Relaxed point defects in InMnO3 (P63cm)

Each is one defect in a periodic cell, named by the atoms that it adds and removes. Nearby atoms may have rearranged, and its site needn't be the most stable one. Unless it was free, the lattice is the bulk crystal's, which may come from another functional.

One O vacancy (In18Mn18O53, net moment 24 μB), relaxed in r2SCAN:
89
Lattice="-8.8166 -5.0903 0 -0.0019 10.1838 0 17.6332 10.1805 -11.517" pbc="T T T"
In 8.82 8.472 -11.483
In 14.692 8.482 -11.489
In 11.75 13.585 -11.485
In 8.816 15.265 -11.433
In 11.76 10.182 -11.308
In 14.699 15.271 -11.315
In 8.828 11.871 -11.057
In 14.703 11.882 -11.029
In 11.751 16.968 -11.04
O 8.007 6.756 -10.321
O 10.66 8.562 -10.295
O 7.83 10.052 -10.294
O 13.696 10.06 -10.296
O 10.912 11.931 -10.295
O 7.741 13.668 -10.277
O 13.596 13.679 -10.301
O 10.678 15.151 -10.325
O 13.86 17.022 -10.302
O 5.887 6.819 -8.677
O 11.82 6.825 -8.675
O 8.857 11.901 -8.653
Mn 4.871 5.153 -8.41
Mn 7.896 6.733 -8.409
Mn 4.884 8.521 -8.405
Mn 10.766 8.477 -8.406
O 5.891 10.2 -8.395
Mn 7.822 10.177 -8.4
O 11.755 10.174 -8.39
Mn 4.925 11.865 -8.415
Mn 10.831 11.866 -8.403
Mn 7.735 13.423 -8.406
Mn 10.731 15.304 -8.404
O 5.883 3.437 -8.16
O 8.813 8.533 -8.148
O 11.766 13.565 -8.148
O 2.073 3.323 -6.515
O 4.891 5.239 -6.513
O 7.783 6.636 -6.497
O 1.857 6.713 -6.515
O 5.021 8.436 -6.51
O 1.869 10.306 -6.479
O 7.823 10.318 -6.508
O 4.792 11.819 -6.521
O 7.962 13.538 -6.535
In 2.933 8.49 -5.761
In 8.816 8.473 -5.76
In 5.87 3.401 -5.743
In 2.939 5.092 -5.527
In 5.875 10.185 -5.518
In -0.002 10.175 -5.391
In 2.931 1.692 -5.323
In 0.001 6.78 -5.32
In 5.886 6.79 -5.325
O 0.874 1.789 -4.518
O -1.845 3.454 -4.544
O 4.021 3.464 -4.539
O 6.838 4.944 -4.524
O 0.989 4.958 -4.541
O 3.808 6.856 -4.538
O 1.091 8.517 -4.526
O 3.917 10.058 -4.545
O 6.744 11.945 -4.542
O -2.932 1.698 -2.896
O -0.007 6.775 -2.894
O 2.947 11.879 -2.898
Mn -1.982 -0.01 -2.643
Mn 0.993 1.728 -2.646
Mn -1.961 3.389 -2.646
Mn 3.908 3.4 -2.645
O -2.936 5.079 -2.635
Mn 0.996 5.086 -2.648
O 2.947 5.09 -2.632
Mn -1.963 6.781 -2.647
Mn 3.919 6.795 -2.645
Mn 0.981 8.45 -2.646
O 0.004 10.173 -2.633
Mn 3.922 10.188 -2.647
O -0.013 3.4 -2.404
O -2.95 8.472 -2.405
O 2.932 8.491 -2.401
O -5.009 -1.765 -0.751
O -1.99 0.118 -0.762
O -4.778 1.646 -0.754
O 1.118 1.661 -0.775
O -4.906 5.23 -0.753
O 0.983 5.213 -0.755
O -1.839 6.729 -0.754
O 0.866 8.38 -0.766
O -2.062 3.316 -0.744
